Relaxed surfaces of SiC (P63mc)

Miller indices refer to the conventional cell with roughly a = 3.1 Å, c = 15.1 Å. A slab's termination, or an adsorbate's site, needn't be the most stable one. Unless it was free, the lattice is the bulk crystal's, which may come from another functional.

A (21-31) slab (66 C and 66 Si atoms), relaxed in r2SCAN+rVV10 with the first 51 atoms held:
132
Lattice="8.1374 0 0 2.9062 15.1265 0 0 0 24.7695" pbc="T T F"
Si 2.906 4.769 10.376
C 9.3 10.439 10.417
Si 7.556 14.854 10.376
Si 9.3 12.321 10.543
C 2.906 7.91 10.585
Si 2.906 9.792 10.711
C 6.394 0.335 10.753
C 4.65 5.37 10.752
Si 6.394 2.217 10.878
Si 4.65 7.258 10.878
C 8.137 2.82 11.255
C 4.65 12.899 11.254
Si 8.137 4.702 11.38
C 6.394 10.372 11.422
Si 4.65 14.787 11.38
Si 6.394 12.254 11.548
C 8.137 7.843 11.59
Si 8.137 9.725 11.715
C 3.487 0.268 11.757
C 1.744 5.303 11.757
Si 3.487 2.15 11.883
Si 1.744 7.191 11.882
C 5.231 2.753 12.259
C 9.881 12.832 12.259
Si 5.231 4.635 12.385
C 3.487 10.305 12.426
Si 9.881 14.72 12.385
C 5.231 7.776 12.594
Si 3.487 12.187 12.552
Si 5.231 9.658 12.72
C 0.581 0.201 12.762
C 6.975 5.236 12.761
Si 0.581 2.083 12.887
Si 6.975 7.124 12.887
C 2.325 2.686 13.264
C 6.975 12.765 13.263
Si 2.325 4.568 13.389
C 8.719 10.238 13.431
Si 6.975 14.653 13.389
C 2.325 7.709 13.599
Si 8.719 12.12 13.557
Si 2.325 9.591 13.724
C 5.812 0.134 13.766
C 4.069 5.169 13.766
Si 5.812 2.016 13.892
Si 4.069 7.057 13.891
C 7.556 2.619 14.268
C 4.069 12.698 14.268
Si 7.556 4.501 14.394
C 5.812 10.171 14.436
Si 4.069 14.586 14.394
Si 1.926 2.098 7.158
C 3.431 3.07 7.262
C 8.183 13.238 7.336
C 9.911 10.667 7.418
Si 3.618 4.808 7.581
C 3.509 8.151 7.574
Si 8.288 14.939 7.623
C 6.987 0.588 7.711
Si 9.683 12.377 7.723
C 5.184 5.615 7.787
Si 3.269 9.88 7.892
Si 7.048 2.279 8.104
C 8.7 3.064 8.144
Si 4.996 7.356 8.073
C 5.243 13.214 8.295
Si 6.904 12.453 8.426
Si 5.247 14.991 8.387
Si 8.774 4.874 8.532
Si 8.655 9.871 8.537
C 6.995 10.626 8.479
C 8.727 8.027 8.584
C 4.076 0.511 8.722
C 2.318 5.531 8.683
Si 4.102 2.357 8.814
Si 2.284 7.44 8.768
C 5.816 3.002 9.238
C 10.496 13.066 9.24
Si 5.82 4.873 9.338
Si 10.473 14.937 9.318
C 4.106 10.54 9.404
Si 4.105 12.43 9.476
C 5.845 7.982 9.585
C 1.152 0.443 9.747
Si 5.846 9.884 9.656
C 7.553 5.453 9.752
Si 7.599 7.363 9.816
Si 1.188 2.286 9.922
C 2.926 2.896 10.241
C 7.556 12.979 10.264
Si 5.803 12.08 14.544
C 7.559 7.625 14.648
C 2.907 0.056 14.694
Si 7.547 9.509 14.686
C 1.18 5.013 14.821
Si 2.886 1.901 14.876
Si 9.305 6.917 14.892
C 4.61 2.557 15.289
C 9.304 12.654 15.283
Si 4.627 4.423 15.43
Si 9.235 14.542 15.432
C 2.919 10.168 15.478
C 4.648 7.601 15.641
C 8.042 0.014 15.696
Si 2.922 12.09 15.65
C 6.356 5.052 15.798
Si 4.644 9.483 15.799
Si 8.116 1.849 15.923
Si 6.373 6.918 15.984
C 1.781 2.124 16.393
Si 8.059 11.987 16.403
C 6.395 12.728 16.398
Si 6.373 14.724 16.435
Si 1.83 4.148 16.627
Si 9.856 9.387 16.606
C 8.175 10.145 16.618
Si 5.454 1.696 16.706
C 3.459 4.974 16.728
Si 3.428 6.708 16.699
C 1.786 7.551 16.745
C 8.115 15.078 16.761
Si 7.164 4.163 17.207
Si 3.741 14.598 17.164
C 2.159 0.722 17.286
C 6.962 2.425 17.259
Si 5.09 11.839 17.34
C 3.595 12.772 17.272
Si 6.802 9.25 17.521
C 5.235 10.063 17.455
C 6.991 7.502 17.637
C 8.683 4.931 17.721
Si 8.561 6.671 17.653

A (21-31) slab (66 C and 66 Si atoms), relaxed in r2SCAN+rVV10 with the first 48 atoms held:
132
Lattice="8.1374 0 0 2.9062 15.1265 0 0 0 24.3934" pbc="T T F"
C 2.906 7.91 10.209
Si 2.906 9.792 10.334
C 6.394 0.335 10.376
C 4.65 5.37 10.376
Si 6.394 2.217 10.502
Si 4.65 7.258 10.502
C 8.137 2.82 10.878
C 4.65 12.899 10.878
Si 8.137 4.702 11.004
C 6.394 10.372 11.046
Si 4.65 14.787 11.004
C 8.137 7.843 11.213
Si 6.394 12.254 11.171
Si 8.137 9.725 11.339
C 3.487 0.268 11.381
C 1.744 5.303 11.38
Si 3.487 2.15 11.506
Si 1.744 7.191 11.506
C 5.231 2.753 11.883
C 9.881 12.832 11.883
Si 5.231 4.635 12.008
Si 9.881 14.72 12.008
C 3.487 10.305 12.05
C 5.231 7.776 12.218
Si 3.487 12.187 12.176
Si 5.231 9.658 12.343
C 0.581 0.201 12.385
C 6.975 5.236 12.385
Si 0.581 2.083 12.511
Si 6.975 7.124 12.511
C 2.325 2.686 12.887
C 6.975 12.765 12.887
Si 2.325 4.568 13.013
Si 6.975 14.653 13.013
C 8.719 10.238 13.055
C 2.325 7.709 13.222
Si 8.719 12.12 13.18
Si 2.325 9.591 13.348
C 5.812 0.134 13.39
C 4.069 5.169 13.389
Si 5.812 2.016 13.515
Si 4.069 7.057 13.515
C 7.556 2.619 13.892
C 4.069 12.698 13.892
Si 7.556 4.501 14.017
Si 4.069 14.586 14.018
C 5.812 10.171 14.059
Si 5.812 12.053 14.185
C 3.314 3.155 6.928
C 9.908 10.667 7.042
C 8.182 13.239 6.965
Si 3.581 4.881 7.234
C 3.503 8.149 7.2
Si 8.293 14.943 7.25
C 6.992 0.586 7.349
Si 9.682 12.376 7.345
C 5.194 5.633 7.401
Si 3.262 9.872 7.514
Si 7.132 2.289 7.721
Si 5.004 7.365 7.686
C 0.609 3.099 7.877
C 5.254 13.152 7.959
C 7.002 10.611 8.112
Si 6.927 12.425 8.051
Si 8.79 4.852 8.219
C 8.719 8.034 8.205
Si 8.658 9.856 8.157
Si 5.307 14.857 8.199
C 4.055 0.517 8.329
Si 4.026 2.378 8.43
C 2.301 5.567 8.361
Si 2.271 7.455 8.404
C 5.808 2.988 8.813
Si 5.815 4.863 8.947
C 10.49 13.054 8.869
Si 10.473 14.928 8.934
C 4.099 10.526 9.032
Si 4.083 12.396 9.125
C 5.84 7.986 9.212
Si 5.841 9.875 9.284
C 1.155 0.444 9.361
C 7.537 5.472 9.381
Si 7.595 7.371 9.437
Si 1.196 2.31 9.483
C 2.918 2.9 9.888
C 7.554 12.962 9.887
Si 2.922 4.776 10.024
C 9.3 10.429 10.048
Si 7.566 14.825 10.012
Si 9.279 12.292 10.164
C 7.551 7.64 14.273
Si 7.541 9.511 14.3
C 2.899 0.041 14.4
C 1.162 5.093 14.399
Si 2.901 1.934 14.498
Si 9.291 6.959 14.486
C 4.628 2.546 14.876
C 9.319 12.653 14.89
Si 4.632 4.41 15.042
C 2.921 10.135 15.08
Si 9.272 14.55 15.059
Si 2.908 12.033 15.223
C 4.663 7.609 15.252
C 8.113 0.022 15.409
C 6.356 5.051 15.421
Si 4.653 9.469 15.412
Si 8.097 1.895 15.627
Si 6.377 6.913 15.607
C 1.744 2.507 15.95
C 6.404 12.578 15.964
Si 1.774 4.369 16.096
Si 8.108 11.975 16.051
Si 6.444 14.467 16.104
Si 9.854 9.368 16.195
C 3.46 5.021 16.314
Si 3.449 6.744 16.318
C 8.199 10.134 16.26
C 1.792 7.559 16.372
C 8.137 15.019 16.374
Si 5.219 1.722 16.515
Si 3.735 14.36 16.828
C 6.871 2.424 16.928
Si 7.136 4.156 16.851
C 3.529 12.602 16.864
Si 5.082 11.769 16.96
Si 6.811 9.241 17.143
C 5.225 10.009 17.09
Si 2.815 1.659 17.239
C 8.664 4.968 17.312
Si 8.554 6.695 17.285
C 6.981 7.503 17.266
C 5.261 15.075 17.4

A (10-17) slab (42 C and 42 Si atoms), relaxed in r2SCAN+rVV10 with the first 31 atoms held:
84
Lattice="3.0757 0 0 1.5378 23.9883 0 0 0 25.6551" pbc="T T F"
Si 1.538 15.704 11.048
Si 3.076 23.7 11.047
Si 1.538 11.361 11.327
C 3.076 12.444 11.254
C 1.538 20.443 11.257
C 3.076 8.103 11.536
Si 1.538 7.019 11.608
C 3.076 3.762 11.818
Si 1.538 2.675 11.886
Si 1.538 18.668 11.888
C 3.076 15.411 12.097
C 1.538 23.403 12.092
Si 3.076 13.634 12.724
Si 1.538 21.63 12.723
C 1.538 10.373 12.93
C 3.076 18.372 12.933
Si 3.076 9.29 13.003
C 1.538 6.033 13.212
Si 3.076 4.949 13.284
C 1.538 1.692 13.494
Si 3.076 0.605 13.562
Si 3.076 16.598 13.564
C 1.538 13.341 13.773
C 3.076 21.332 13.767
Si 1.538 11.564 14.4
Si 3.076 19.559 14.399
C 3.076 8.303 14.605
C 1.538 16.302 14.609
Si 1.538 7.22 14.679
C 3.076 3.963 14.888
Si 1.538 2.879 14.96
C 1.538 21.687 7.067
Si 1.538 1.563 7.188
Si 1.538 4.053 7.754
C 3.076 0.736 7.852
Si 1.538 20.149 7.879
C 3.076 16.528 7.962
C 3.076 12.194 8.203
Si 1.538 15.725 8.252
Si 1.538 22.877 8.428
C 3.076 7.742 8.479
Si 1.538 11.353 8.481
Si 1.538 6.817 8.579
C 3.076 19.544 8.706
C 3.076 3.595 8.803
Si 3.076 17.764 9.317
Si 3.076 1.861 9.444
C 3.076 22.595 9.542
Si 3.076 13.401 9.596
C 1.538 14.466 9.585
Si 3.076 9.006 9.837
C 1.538 10.096 9.823
C 1.538 5.798 10.178
Si 3.076 20.809 10.202
Si 3.076 4.766 10.259
C 1.538 1.485 10.436
C 1.538 17.499 10.402
Si 1.538 14.538 15.149
Si 3.076 22.528 15.23
C 1.538 23.61 15.174
C 3.076 11.294 15.512
C 1.538 19.224 15.472
Si 3.076 9.507 16.141
C 3.076 14.263 16.098
Si 1.538 17.41 16.125
C 1.538 6.201 16.275
Si 3.076 5.147 16.422
C 1.538 1.847 16.585
Si 3.076 0.799 16.695
Si 3.076 12.565 16.917
C 3.076 21.493 16.871
C 1.538 9.067 16.991
Si 1.538 20.431 16.967
C 3.076 17.022 17.243
Si 1.538 7.442 17.739
Si 3.076 15.173 17.718
Si 1.538 3.255 17.781
C 3.076 4.099 17.944
C 1.538 13.001 17.913
Si 3.076 22.907 18.06
C 1.538 23.759 18.238
C 1.538 14.309 18.334
Si 3.076 18.512 18.346
C 1.538 19.372 18.493

A (11-24) slab (48 C and 48 Si atoms), relaxed in r2SCAN+rVV10 with the first 36 atoms held:
96
Lattice="5.3272 0 0 0 16.2983 0 0 0 24.8766" pbc="T T F"
C 3.551 0.585 10.42
C 1.776 8.735 10.42
Si 2.664 5.243 10.658
Si 2.664 13.392 10.658
C 0.888 5.828 10.896
C 4.439 13.977 10.896
Si 3.551 2.332 11.132
Si 1.776 10.482 11.132
C 0 2.911 11.368
C 0 11.06 11.368
Si 0.888 7.574 11.608
Si 4.439 15.724 11.608
C 0.888 0.005 11.844
C 4.439 8.154 11.844
Si 0 4.663 12.082
Si 0 12.812 12.082
C 3.551 5.247 12.32
C 1.776 13.396 12.32
Si 0.888 1.752 12.556
Si 4.439 9.901 12.556
C 2.664 2.33 12.792
C 2.664 10.48 12.792
Si 3.551 6.994 13.032
Si 1.776 15.143 13.032
C 1.776 7.574 13.268
C 3.551 15.723 13.268
Si 2.664 4.082 13.506
Si 2.664 12.232 13.506
C 0.888 4.667 13.744
C 4.439 12.816 13.744
Si 3.551 1.172 13.98
Si 1.776 9.321 13.98
C 0 1.75 14.216
C 0 9.899 14.216
Si 0.888 6.414 14.456
Si 4.439 14.563 14.456
Si 1.153 3.795 7.139
C 2.67 4.69 7.141
Si 4.175 11.944 7.139
C 2.658 12.839 7.141
Si 1.79 1.585 7.471
Si 3.537 9.735 7.471
C 3.53 1.735 7.634
C 1.798 9.884 7.634
Si 2.453 6.233 7.975
C 0.878 7.016 8.04
Si 2.875 14.382 7.975
C 4.449 15.166 8.04
Si 3.596 3.48 8.198
Si 1.731 11.629 8.198
C 5.319 4.097 8.522
C 0.008 12.246 8.522
Si 4.416 0.548 8.707
Si 0.911 8.697 8.707
C 0.853 1.142 9.014
C 4.474 9.292 9.014
Si 0.009 5.877 9.167
Si 5.318 14.026 9.167
C 3.563 6.425 9.455
C 1.765 14.574 9.455
Si 0.91 2.92 9.736
Si 4.417 11.069 9.736
C 2.692 3.501 9.946
C 2.636 11.65 9.946
Si 1.792 0.007 10.174
Si 3.535 8.156 10.174
C 4.427 6.99 14.771
C 0.901 15.139 14.771
Si 0.006 3.508 14.911
Si 5.321 11.657 14.911
C 3.557 4.095 15.081
C 1.77 12.244 15.081
Si 0.894 0.596 15.48
Si 4.433 8.746 15.48
C 2.677 1.189 15.71
C 2.65 9.339 15.71
Si 3.55 5.76 15.954
Si 1.777 13.909 15.954
C 1.757 6.421 16.205
C 3.571 14.571 16.205
Si 2.801 2.993 16.373
Si 2.526 11.142 16.373
Si 3.753 0.036 16.617
C 1.069 3.477 16.579
Si 1.575 8.185 16.617
C 4.258 11.626 16.579
C 5.308 0.69 17.121
Si 0.705 5.177 17.1
C 0.019 8.84 17.121
Si 4.623 13.326 17.1
Si 5.234 2.435 17.502
C 4.292 5.02 17.498
Si 0.093 10.584 17.502
C 1.036 13.169 17.498
C 3.895 3.606 17.752
C 1.432 11.755 17.752

A (10-12) slab (60 C and 60 Si atoms), relaxed in r2SCAN+rVV10 with the first 48 atoms held:
120
Lattice="6.1513 0 0 0 16.0055 0 0 0 26.0702" pbc="T T F"
Si 1.538 0.301 10.838
Si 4.613 0.301 10.838
C 0 3.555 11.045
C 3.076 3.555 11.045
C 1.538 6.23 11.047
C 4.613 6.23 11.047
C 0 8.894 11.046
C 3.076 8.894 11.046
C 1.538 11.558 11.045
C 4.613 11.558 11.045
Si 0 5.339 11.674
Si 3.076 5.339 11.674
Si 1.538 8.008 11.675
Si 4.613 8.008 11.675
Si 0 10.673 11.674
Si 3.076 10.673 11.674
Si 1.538 13.342 11.674
Si 4.613 13.342 11.674
C 0 0.596 11.883
C 3.076 0.596 11.883
Si 0 2.375 12.511
Si 3.076 2.375 12.511
C 0 13.641 12.722
C 3.076 13.641 12.722
Si 0 15.42 13.35
Si 3.076 15.42 13.35
C 1.538 2.668 13.556
C 4.613 2.668 13.556
C 0 5.343 13.559
C 3.076 5.343 13.559
C 1.538 8.008 13.558
C 4.613 8.008 13.558
C 0 10.671 13.556
C 3.076 10.671 13.556
Si 1.538 4.453 14.186
Si 4.613 4.453 14.186
Si 0 7.122 14.187
Si 3.076 7.122 14.187
Si 1.538 9.787 14.186
Si 4.613 9.787 14.186
Si 0 12.455 14.186
Si 3.076 12.455 14.186
C 1.538 15.715 14.395
C 4.613 15.715 14.395
Si 1.538 1.489 15.023
Si 4.613 1.489 15.023
C 1.538 12.755 15.233
C 4.613 12.755 15.233
C 3.918 2.517 7.086
C 5.309 2.517 7.086
Si 3.173 4.183 7.607
Si 6.054 4.183 7.607
C 0.857 15.512 7.897
C 2.219 15.512 7.897
Si 0.013 1.206 8.261
Si 3.063 1.206 8.261
C 1.538 4.417 8.45
C 0 7.065 8.576
C 3.076 7.065 8.576
C 4.613 4.555 8.669
C 4.613 9.762 8.718
C 0.012 12.444 8.686
C 3.063 12.444 8.686
C 1.538 9.761 8.76
Si 3.079 8.835 9.032
Si 6.148 8.835 9.032
Si 1.538 6.265 9.086
Si 1.538 11.56 9.124
Si 4.613 11.567 9.057
Si 0.069 14.184 9.138
Si 3.006 14.184 9.138
Si 4.613 6.321 9.164
C 1.538 1.614 9.337
C 4.613 1.405 9.367
Si 4.613 3.227 10.024
Si 1.538 3.302 10.017
C 4.613 14.574 10.119
C 1.538 14.534 10.283
Si 1.538 14.536 15.856
Si 4.613 14.528 15.874
C 0.001 1.778 16.054
C 3.074 1.778 16.054
C 1.538 4.462 16.102
C 4.613 4.459 16.117
C 3.084 7.121 16.089
C 6.143 7.121 16.089
C 1.538 9.784 16.075
C 4.613 9.803 16.079
Si 0.003 3.54 16.697
Si 3.073 3.54 16.697
Si 1.538 6.244 16.692
Si 4.613 6.228 16.737
Si 3.082 8.918 16.662
Si 6.145 8.918 16.662
Si 1.538 11.575 16.699
Si 4.613 11.602 16.704
C 0.003 14.824 16.907
C 3.073 14.824 16.907
Si 0.001 0.579 17.578
Si 3.075 0.579 17.578
C 0.002 11.861 17.734
C 3.074 11.861 17.734
Si 0.206 13.641 18.364
Si 2.87 13.641 18.364
C 1.538 0.96 18.482
C 4.613 0.99 18.466
C 1.538 6.276 18.602
C 3.085 8.954 18.623
C 6.142 8.954 18.623
C 0.01 3.602 18.667
C 3.066 3.602 18.667
C 4.613 6.215 18.748
Si 1.538 8.047 18.847
Si 4.613 8.011 18.877
Si 1.538 2.612 18.958
Si 4.613 2.637 18.961
Si 3.166 10.802 19.313
Si 6.061 10.802 19.313
Si 0.066 5.348 19.391
Si 3.01 5.348 19.391

A (20-23) slab (48 C and 48 Si atoms), relaxed in r2SCAN+rVV10 with the first 42 atoms held:
96
Lattice="3.0757 0 0 1.5378 31.2257 0 0 0 24.6105" pbc="T T F"
C 1.538 6.765 10.24
C 3.076 17.171 10.24
Si 1.538 13.905 10.293
Si 1.538 0.839 10.509
C 3.076 4.099 10.453
Si 3.076 11.245 10.508
Si 1.538 8.589 10.723
Si 3.076 18.994 10.722
Si 3.076 5.928 10.937
C 3.076 27.348 11.097
C 3.076 14.288 11.313
C 1.538 24.693 11.312
C 3.076 1.217 11.527
C 3.076 22.037 11.528
Si 3.076 29.177 11.581
C 1.538 19.371 11.74
Si 3.076 16.111 11.796
Si 1.538 26.517 11.795
Si 3.076 3.041 12.01
Si 3.076 23.861 12.011
Si 1.538 21.2 12.225
C 3.076 11.394 12.384
C 1.538 8.739 12.6
C 1.538 29.56 12.601
C 3.076 6.084 12.815
C 1.538 16.489 12.815
Si 3.076 13.223 12.868
C 1.538 3.417 13.028
Si 3.076 0.157 13.083
Si 1.538 10.563 13.083
Si 3.076 7.907 13.298
Si 1.538 18.313 13.297
Si 1.538 5.246 13.512
C 1.538 26.666 13.672
C 1.538 13.606 13.888
C 3.076 24.012 13.887
C 1.538 0.535 14.102
C 1.538 21.356 14.103
Si 1.538 28.495 14.156
C 3.076 18.689 14.315
Si 1.538 15.429 14.371
Si 3.076 25.835 14.37
Si 3.076 3.824 7.236
C 3.076 12.747 7.377
C 3.076 7.371 7.748
C 1.538 10.069 7.704
C 1.538 17.897 7.683
C 1.538 4.681 7.834
Si 3.076 1.405 7.941
Si 1.538 11.908 7.872
Si 3.076 14.39 7.902
Si 3.076 9.165 8.087
Si 1.538 6.575 8.252
Si 1.538 19.51 8.365
C 1.538 28.15 8.622
C 1.538 15.017 8.707
C 3.076 25.466 8.945
C 1.538 1.895 8.99
C 1.538 22.768 9.041
Si 1.538 29.859 9.047
C 3.076 20.139 9.139
Si 3.076 27.301 9.084
Si 1.538 16.837 9.169
Si 1.538 24.558 9.35
Si 1.538 3.676 9.493
Si 3.076 21.986 9.581
C 1.538 12.071 9.847
C 3.076 30.295 10.02
C 3.076 9.422 10.072
Si 1.538 2.348 14.633
Si 1.538 23.18 14.579
Si 3.076 20.503 14.784
C 1.538 10.738 15.001
C 3.076 28.852 15.05
C 3.076 8.08 15.249
Si 3.076 9.882 15.41
C 3.076 15.83 15.39
C 3.076 2.799 15.511
C 1.538 5.448 15.477
Si 1.538 12.597 15.521
Si 3.076 30.644 15.674
Si 3.076 4.492 15.831
Si 3.076 17.627 15.932
Si 1.538 7.259 16.034
C 3.076 12.963 16.381
C 1.538 23.441 16.499
C 3.076 26.191 16.476
C 3.076 20.783 16.748
Si 1.538 25.246 16.718
C 1.538 30.295 16.69
C 1.538 18.136 16.78
Si 3.076 28.133 16.76
Si 3.076 14.692 16.939
Si 1.538 19.825 17.124
Si 3.076 22.599 17.294
C 1.538 29.028 17.26

A (10-15) slab (72 C and 72 Si atoms), relaxed in r2SCAN+rVV10 with the first 52 atoms held:
144
Lattice="6.1513 0 0 1.5378 20.1287 0 0 0 25.7045" pbc="T T F"
Si 3.076 9.893 10.856
Si 6.151 9.893 10.856
Si 1.538 16.601 10.854
Si 4.613 16.601 10.854
Si 1.538 19.663 11.188
Si 4.613 19.663 11.188
Si 3.076 2.593 11.519
Si 6.151 2.593 11.519
C 1.538 6.716 11.605
C 4.613 6.716 11.605
C 3.076 13.42 11.6
C 6.151 13.42 11.6
Si 3.076 5.655 11.853
Si 6.151 5.655 11.853
Si 1.538 12.364 11.852
Si 4.613 12.364 11.852
C 3.076 16.487 11.938
C 6.151 16.487 11.938
C 3.076 19.545 12.269
C 6.151 19.545 12.269
C 1.538 2.474 12.598
C 4.613 2.474 12.598
C 3.076 9.187 12.601
C 6.151 9.187 12.601
Si 1.538 8.13 12.853
Si 4.613 8.13 12.853
Si 3.076 14.839 12.852
Si 6.151 14.839 12.852
Si 3.076 17.901 13.186
Si 6.151 17.901 13.186
Si 1.538 0.831 13.517
Si 4.613 0.831 13.517
C 3.076 4.954 13.602
C 6.151 4.954 13.602
C 1.538 11.658 13.597
C 4.613 11.658 13.597
Si 3.076 10.602 13.85
Si 6.151 10.602 13.85
Si 1.538 3.893 13.85
Si 4.613 3.893 13.85
C 1.538 14.724 13.935
C 4.613 14.724 13.935
C 1.538 17.783 14.266
C 4.613 17.783 14.266
C 3.076 0.712 14.596
C 6.151 0.712 14.596
C 1.538 7.425 14.599
C 4.613 7.425 14.599
Si 1.538 13.076 14.849
Si 4.613 13.076 14.849
Si 3.076 6.368 14.85
Si 6.151 6.368 14.85
Si 3.076 0.559 6.942
Si 6.152 0.559 6.942
Si 3.076 3.073 7.351
Si 6.152 3.073 7.351
Si 3.076 5.647 7.496
Si 6.152 5.647 7.496
C 1.54 10.159 7.632
C 4.616 10.159 7.632
C 3.076 16.93 7.688
C 6.152 16.93 7.688
C 1.539 0.003 7.868
C 4.614 0.003 7.868
Si 3.077 9.42 8.031
Si 6.153 9.42 8.031
Si 1.538 16.184 8.112
Si 4.614 16.184 8.112
C 1.538 2.948 8.41
C 4.614 2.948 8.41
C 1.538 5.936 8.553
C 4.614 5.936 8.553
Si 1.539 11.684 8.692
Si 4.614 11.684 8.692
C 3.076 12.642 8.7
C 6.152 12.642 8.7
Si 3.076 18.415 8.752
Si 6.151 18.415 8.752
Si 1.539 1.307 9.245
Si 4.614 1.307 9.245
Si 1.538 4.356 9.587
Si 4.614 4.356 9.587
C 3.076 8.401 9.589
C 6.152 8.401 9.589
C 1.538 15.131 9.613
C 4.614 15.131 9.613
Si 1.538 7.381 9.816
Si 4.614 7.381 9.816
Si 3.076 14.068 9.821
Si 6.152 14.068 9.821
C 1.538 18.299 9.889
C 4.613 18.299 9.889
C 3.077 1.173 10.303
C 6.152 1.173 10.303
C 3.076 4.247 10.64
C 6.152 4.247 10.64
C 1.537 10.939 10.601
C 4.613 10.939 10.601
Si 1.627 16.112 15.278
Si 4.703 16.112 15.278
Si 1.542 19.187 15.419
Si 4.617 19.187 15.419
C 1.461 3.148 15.64
C 4.537 3.148 15.64
C 3.068 9.96 15.697
C 6.143 9.96 15.697
C 3.081 12.999 15.819
C 6.157 12.999 15.819
Si 2.979 2.07 15.881
Si 6.055 2.07 15.881
Si 1.525 8.886 15.942
Si 4.6 8.886 15.942
C 3.073 19.091 16.397
C 6.149 19.091 16.397
C 3.223 15.989 16.491
C 6.299 15.989 16.491
C 2.996 5.597 16.646
C 6.071 5.597 16.646
Si 1.441 4.563 16.936
Si 4.516 4.563 16.936
Si 3.091 11.462 16.909
Si 6.166 11.462 16.909
Si 3.129 14.214 17.253
Si 6.204 14.214 17.253
Si 3.026 7.197 17.566
Si 6.102 7.197 17.566
C 1.49 8.067 17.6
C 4.566 8.067 17.6
Si 3.446 17.603 17.592
Si 6.522 17.603 17.592
C 2.764 1.131 17.84
C 5.84 1.131 17.84
C 1.56 12.065 17.816
C 4.636 12.065 17.816
Si 2.691 20.125 17.861
Si 5.766 20.125 17.861
C 1.577 13.424 17.998
C 4.653 13.424 17.998
C 1.954 18.251 18.41
C 5.029 18.251 18.41
Si 2.87 2.808 18.59
Si 5.945 2.808 18.59
C 1.335 3.691 18.564
C 4.411 3.691 18.564

A (10-15) slab (72 C and 72 Si atoms), relaxed in r2SCAN+rVV10 with the first 52 atoms held:
144
Lattice="6.1513 0 0 1.5378 20.1287 0 0 0 25.7045" pbc="T T F"
Si 3.076 9.893 10.856
Si 6.151 9.893 10.856
Si 1.538 16.601 10.854
Si 4.613 16.601 10.854
Si 1.538 19.663 11.188
Si 4.613 19.663 11.188
Si 3.076 2.593 11.519
Si 6.151 2.593 11.519
C 1.538 6.716 11.605
C 4.613 6.716 11.605
C 3.076 13.42 11.6
C 6.151 13.42 11.6
Si 3.076 5.655 11.853
Si 6.151 5.655 11.853
Si 1.538 12.364 11.852
Si 4.613 12.364 11.852
C 3.076 16.487 11.938
C 6.151 16.487 11.938
C 3.076 19.545 12.269
C 6.151 19.545 12.269
C 1.538 2.474 12.598
C 4.613 2.474 12.598
C 3.076 9.187 12.601
C 6.151 9.187 12.601
Si 1.538 8.13 12.853
Si 4.613 8.13 12.853
Si 3.076 14.839 12.852
Si 6.151 14.839 12.852
Si 3.076 17.901 13.186
Si 6.151 17.901 13.186
Si 1.538 0.831 13.517
Si 4.613 0.831 13.517
C 3.076 4.954 13.602
C 6.151 4.954 13.602
C 1.538 11.658 13.597
C 4.613 11.658 13.597
Si 3.076 10.602 13.85
Si 6.151 10.602 13.85
Si 1.538 3.893 13.85
Si 4.613 3.893 13.85
C 1.538 14.724 13.935
C 4.613 14.724 13.935
C 1.538 17.783 14.266
C 4.613 17.783 14.266
C 3.076 0.712 14.596
C 6.151 0.712 14.596
C 1.538 7.425 14.599
C 4.613 7.425 14.599
Si 1.538 13.076 14.849
Si 4.613 13.076 14.849
Si 3.076 6.368 14.85
Si 6.151 6.368 14.85
Si 3.076 0.625 6.995
Si 6.152 0.625 6.995
Si 3.076 3.133 7.331
Si 6.152 3.133 7.331
Si 3.076 5.767 7.45
Si 6.151 5.767 7.45
C 1.537 10.152 7.651
C 4.613 10.152 7.651
C 3.076 16.933 7.685
C 6.151 16.933 7.685
C 1.538 0.007 7.864
C 4.614 0.007 7.864
Si 3.075 9.389 8.023
Si 6.151 9.389 8.023
Si 1.538 16.188 8.111
Si 4.613 16.188 8.111
C 1.538 2.958 8.4
C 4.614 2.958 8.4
C 1.538 5.938 8.565
C 4.614 5.938 8.565
Si 1.537 11.684 8.702
Si 4.613 11.684 8.702
C 3.075 12.648 8.698
C 6.151 12.648 8.698
Si 3.076 18.416 8.751
Si 6.151 18.416 8.751
Si 1.538 1.327 9.248
Si 4.614 1.327 9.248
Si 1.538 4.369 9.582
Si 4.614 4.369 9.582
C 3.075 8.399 9.598
C 6.151 8.399 9.598
C 1.538 15.136 9.612
C 4.614 15.136 9.612
Si 1.537 7.374 9.818
Si 4.613 7.374 9.818
Si 3.076 14.074 9.82
Si 6.151 14.074 9.82
C 1.538 18.301 9.887
C 4.613 18.301 9.887
C 3.076 1.173 10.302
C 6.152 1.173 10.302
C 3.076 4.242 10.641
C 6.152 4.242 10.641
C 1.538 10.937 10.601
C 4.614 10.937 10.601
Si 1.627 16.112 15.278
Si 4.702 16.112 15.278
Si 1.542 19.188 15.419
Si 4.618 19.188 15.419
C 1.462 3.148 15.642
C 4.537 3.148 15.642
C 3.068 9.96 15.697
C 6.143 9.96 15.697
C 3.081 13 15.818
C 6.156 13 15.818
Si 2.98 2.071 15.881
Si 6.056 2.071 15.881
Si 1.525 8.887 15.941
Si 4.601 8.887 15.941
C 3.075 19.09 16.398
C 6.15 19.09 16.398
C 3.222 15.99 16.49
C 6.298 15.99 16.49
C 2.997 5.596 16.647
C 6.072 5.596 16.647
Si 1.442 4.564 16.937
Si 4.517 4.564 16.937
Si 3.091 11.463 16.911
Si 6.166 11.463 16.911
Si 3.128 14.212 17.255
Si 6.204 14.212 17.255
Si 3.027 7.198 17.567
Si 6.102 7.198 17.567
C 1.491 8.067 17.599
C 4.567 8.067 17.599
Si 3.44 17.599 17.59
Si 6.516 17.599 17.59
C 2.767 1.132 17.841
C 5.843 1.132 17.841
C 1.56 12.065 17.811
C 4.636 12.065 17.811
Si 1.156 -0.001 17.861
Si 4.232 -0.001 17.861
C 1.577 13.426 17.994
C 4.653 13.426 17.994
C 1.951 18.252 18.406
C 5.027 18.252 18.406
Si 2.872 2.809 18.591
Si 5.947 2.809 18.591
C 1.337 3.691 18.565
C 4.413 3.691 18.565
